Relaxed crystal structures

MgGeS2 (R-3m), relaxed in r2SCAN:
{"group": "R-3m", "cell": {"a": 3.775, "c": 18.501}, "sites": [["Mg", "3a", 0, 0, 0], ["Ge", "3b", 0, 0, 0.5], ["S", "6c", 0, 0, 0.2541]]}

Tl2CdGeS4 (I-42m), relaxed in r2SCAN:
{"group": "I-42m", "cell": {"a": 7.835, "c": 6.573}, "sites": [["Ge", "2a", 0, 0, 0], ["Cd", "2b", 0, 0, 0.5], ["Tl", "4c", 0, 0.5, 0], ["S", "8i", 0.1584, 0.1584, 0.2115]]}

Li8SrPb3Ge4S16 (I-4m2), relaxed in r2SCAN:
{"group": "I-4m2", "cell": {"a": 9.242, "c": 15.712}, "sites": [["Sr", "2a", 0, 0, 0], ["Pb", "2b", 0, 0, 0.5], ["Pb", "2c", 0, 0.5, 0.25], ["Pb", "2d", 0, 0.5, 0.75], ["Ge", "4e", 0, 0, 0.2498], ["Ge", "4f", 0, 0.5, 0.0003], ["Li", "16j", 0.2503, 0.2507, 0.1258], ["S", "8i", 0.1966, 0, 0.169], ["S", "8i", 0.1966, 0, 0.6695], ["S", "8i", 0.3033, 0, 0.4193], ["S", "8i", 0.3036, 0, 0.9191]]}

Cd2GeS4 (Fd-3m), relaxed in r2SCAN:
{"group": "Fd-3m", "origin": 2, "cell": {"a": 10.64}, "sites": [["Ge", "8a", 0.125, 0.125, 0.125], ["Cd", "16d", 0.5, 0.5, 0.5], ["S", "32e", 0.2477, 0.2477, 0.2477]]}

Mg2GeS4 (Fd-3m), relaxed in r2SCAN:
{"group": "Fd-3m", "origin": 2, "cell": {"a": 10.306}, "sites": [["Ge", "8a", 0.125, 0.125, 0.125], ["Mg", "16d", 0.5, 0.5, 0.5], ["S", "32e", 0.2513, 0.2513, 0.2513]]}

PbCdGeS4 (I-4), relaxed in r2SCAN:
{"group": "I-4", "cell": {"a": 6.654, "c": 7.702}, "sites": [["Pb", "2a", 0, 0, 0], ["Ge", "2b", 0, 0, 0.5], ["Cd", "2c", 0, 0.5, 0.25], ["S", "8g", 0.2009, 0.1869, 0.3362]]}

PbMgGeS4 (I-4), relaxed in r2SCAN:
{"group": "I-4", "cell": {"a": 6.59, "c": 7.722}, "sites": [["Pb", "2a", 0, 0, 0], ["Ge", "2b", 0, 0, 0.5], ["Mg", "2c", 0, 0.5, 0.25], ["S", "8g", 0.1936, 0.1977, 0.3362]]}

Li2SnGeS4 (Cm), relaxed in r2SCAN:
{"group": "Cm", "cell": {"a": 8.328, "b": 9.194, "c": 5.952, "beta": 130.44}, "sites": [["Li", "4b", 0, 0.2464, 0], ["Sn", "2a", 0.0515, 0, 0.5334], ["Ge", "2a", 0.4829, 0, 0.4733], ["S", "2a", 0.1455, 0, 0.0545], ["S", "2a", 0.4657, 0, 0.833], ["S", "4b", 0.1487, 0.3021, 0.5115]]}

LiAgCdGeS4 (I-4), relaxed in r2SCAN:
{"group": "I-4", "cell": {"a": 5.735, "c": 10.736}, "sites": [["Li", "2a", 0, 0, 0], ["Ag", "2c", 0, 0.5, 0.25], ["Cd", "2b", 0, 0, 0.5], ["Ge", "2d", 0, 0.5, 0.75], ["S", "8g", 0.2141, 0.2664, 0.8698]]}
